Relaxed crystal structures

YAg (Pm-3m), relaxed in PBE:
{"group": "Pm-3m", "cell": {"a": 3.644}, "sites": [["Y", "1a", 0, 0, 0], ["Ag", "1b", 0.5, 0.5, 0.5]]}

BaRh (Pm-3m), relaxed in PBE:
{"group": "Pm-3m", "cell": {"a": 3.758}, "sites": [["Ba", "1a", 0, 0, 0], ["Rh", "1b", 0.5, 0.5, 0.5]]}

BaRh (Cmcm), relaxed in PBE:
{"group": "Cmcm", "cell": {"a": 4.863, "b": 10.918, "c": 4.68}, "sites": [["Ba", "4c", 0, 0.1447, 0.25], ["Rh", "4c", 0, 0.4641, 0.25]]}
